Relaxed surfaces of RbN5Hf2ZrNb (R3m)

Miller indices refer to the conventional cell with roughly a = 3.2 Å, c = 43.6 Å. A slab's termination, or an adsorbate's site, needn't be the most stable one. Unless it was free, the lattice is the bulk crystal's, which may come from another functional.

A (0001) slab (4 Hf, 10 N, 2 Nb, 2 Rb and 2 Zr atoms), relaxed in r2SCAN with the first 10 atoms held:
20
Lattice="3.2438 0 0 0 5.6185 0 0 0 30.3674" pbc="T T F"
N 0 0 12.655
N 1.622 2.809 12.655
Zr 0 1.873 14.051
Zr 1.622 4.682 14.051
N 1.622 0.936 15.26
N 0 3.746 15.26
Nb 0 0 16.443
Nb 1.622 2.809 16.443
N 0 1.873 17.77
N 1.622 4.682 17.77
Rb 0 0.068 8.081
N 0 1.851 10.301
N 1.622 4.704 10.259
Hf 1.622 0.946 11.23
Hf 0 3.733 11.156
Hf 1.622 0.927 19.172
Hf 0 3.759 19.256
N 0 0.023 20.11
N 1.622 2.787 20.155
Rb 0 1.798 22.325

A (1 0 -1 10) slab (10 Hf, 25 N, 5 Nb, 5 Rb and 5 Zr atoms), relaxed in r2SCAN with the first 12 atoms held:
50
Lattice="3.2438 0 0 0 17.2335 0 0 0 26.2602" pbc="T T F"
N 1.622 5.639 11.235
N 0 12.044 12.667
Hf 1.622 13.362 12.929
N 0 15.064 12.943
Zr 1.622 16.744 12.971
N 0 1.034 13.1
Rb 1.622 9.587 13.142
Nb 1.622 2.536 13.244
N 0 4.16 13.308
Hf 1.622 5.832 13.341
N 0 7.166 13.594
N 1.622 13.571 15.025
Rb 1.622 6.521 7.677
N 0 9.1 7.928
Hf 1.622 10.298 8.21
N 0 12.17 8.295
N 0 15.273 8.298
Zr 1.622 13.704 8.406
N 0 1.1 8.603
Nb 1.622 16.748 8.734
Hf 1.622 2.676 8.837
N 0 4.036 8.838
N 1.622 10.496 10.286
Rb 0 7.996 10.6
Hf 0 11.793 10.56
N 1.622 13.536 10.564
Zr 0 15.211 10.636
N 1.622 16.747 10.823
Nb 0 1.022 10.909
N 1.622 2.654 10.933
Hf 0 4.385 10.948
Zr 0 1.081 15.297
Hf 0 14.828 15.332
N 1.622 16.59 15.339
N 1.622 2.612 15.47
N 1.622 5.733 15.617
Nb 0 4.148 15.663
Hf 0 7.44 15.674
Rb 0 11.206 15.692
N 1.622 8.749 15.963
N 0 15.19 17.423
Hf 1.622 16.545 17.433
N 0 0.899 17.623
Zr 1.622 2.573 17.625
Nb 1.622 5.511 17.668
N 0 7.029 17.89
N 0 4.067 18.002
Hf 1.622 8.87 18.044
N 0 10.077 18.352
Rb 1.622 12.585 18.658
